Relaxed crystal structures

InSn3Sb (Imma), relaxed in r2SCAN+rVV10:
{"group": "Imma", "cell": {"a": 4.646, "b": 4.638, "c": 32.674}, "sites": [["Sn", "4e", 0, 0.25, 0.0247], ["In", "4e", 0, 0.25, 0.4277], ["Sb", "4e", 0, 0.25, 0.6239], ["Sn", "4e", 0, 0.25, 0.8247], ["Sn", "4e", 0, 0.25, 0.2252]]}

GaSn3Sb (C2/m), relaxed in r2SCAN+rVV10:
{"group": "C2/m", "cell": {"a": 23.439, "b": 4.511, "c": 6.357, "beta": 105.81}, "sites": [["Sn", "4i", 0.055, 0, 0.1611], ["Ga", "4i", 0.1508, 0, 0.0204], ["Sn", "4i", 0.2447, 0, 0.3633], ["Sb", "4i", 0.3485, 0, 0.2118], ["Sn", "4i", 0.4494, 0, 0.581]]}

InSn3Sb (R-3m), relaxed in r2SCAN+rVV10:
{"group": "R-3m", "cell": {"a": 4.623, "c": 56.604}, "sites": [["Sn", "6c", 0, 0, 0.025], ["Sn", "6c", 0, 0, 0.3747], ["Sb", "6c", 0, 0, 0.4245], ["In", "6c", 0, 0, 0.2248], ["Sn", "6c", 0, 0, 0.1751]]}

InSn3Sb (R3m), relaxed in r2SCAN+rVV10:
{"group": "R3m", "cell": {"a": 4.621, "c": 56.558}, "sites": [["In", "3a", 0, 0, 0.025], ["Sb", "3a", 0, 0, 0.3755], ["In", "3a", 0, 0, 0.4251], ["Sb", "3a", 0, 0, 0.7753], ["Sn", "3a", 0, 0, 0.8253], ["Sn", "3a", 0, 0, 0.175], ["Sn", "3a", 0, 0, 0.2251], ["Sn", "3a", 0, 0, 0.5751], ["Sn", "3a", 0, 0, 0.6251], ["Sn", "3a", 0, 0, 0.9752]]}

InSn3Sb (Imma), relaxed in r2SCAN+rVV10:
{"group": "Imma", "cell": {"a": 5.821, "b": 5.863, "c": 15.938}, "sites": [["Sn", "4e", 0, 0.25, 0.0256], ["In", "4e", 0, 0.25, 0.4256], ["Sb", "4e", 0, 0.25, 0.6273], ["Sn", "4e", 0, 0.25, 0.8245], ["Sn", "4e", 0, 0.25, 0.2198]]}
